Relaxed structures from a DFT study of a 3-layer stack of MoSe2 in AbA BaB AbA stacking; sites lettered from the bottom, anions in capitals

They can include metastable forms, forms that only their symmetry keeps from distorting, and reference structures, such as a clean host or a free molecule. Many lattices were held, and may come from another functional.

A free-standing sheet (3 Mo and 6 Se atoms), relaxed in r2SCAN+rVV10:
9
Lattice="2.8598 -1.6511 0 2.8598 1.6511 0 0 0 31" pbc="T T F"
Se 0 0 7.266
Mo 1.907 0 8.926
Se 0 0 10.588
Se 1.907 0 13.838
Mo 0 0 15.5
Se 1.907 0 17.162
Se 0 0 20.412
Mo 1.907 0 22.074
Se 0 0 23.734

A free-standing sheet (3 Mo and 6 Se atoms), relaxed in rev-vdW-DF2:
9
Lattice="2.8525 -1.6469 0 2.8525 1.6469 0 0 0 31" pbc="T T F"
Se 0 0 7.295
Mo 1.902 0 8.973
Se 0 0 10.654
Se 1.902 0 13.819
Mo 0 0 15.5
Se 1.902 0 17.181
Se 0 0 20.346
Mo 1.902 0 22.027
Se 0 0 23.705

A free-standing sheet (3 Mo and 6 Se atoms), relaxed in optB86b-vdW:
9
Lattice="2.8502 -1.6456 0 2.8502 1.6456 0 0 0 31" pbc="T T F"
Se 0 0 7.284
Mo 1.9 0 8.963
Se 0 0 10.644
Se 1.9 0 13.819
Mo 0 0 15.5
Se 1.9 0 17.181
Se 0 0 20.356
Mo 1.9 0 22.037
Se 0 0 23.716

A free-standing sheet (3 Mo and 6 Se atoms), relaxed in LDA:
9
Lattice="2.8095 -1.6221 0 2.8095 1.6221 0 0 0 31" pbc="T T F"
Se 0 0 7.457
Mo 1.873 0 9.118
Se 0 0 10.784
Se 1.873 0 13.835
Mo 0 0 15.5
Se 1.873 0 17.165
Se 0 0 20.216
Mo 1.873 0 21.882
Se 0 0 23.543
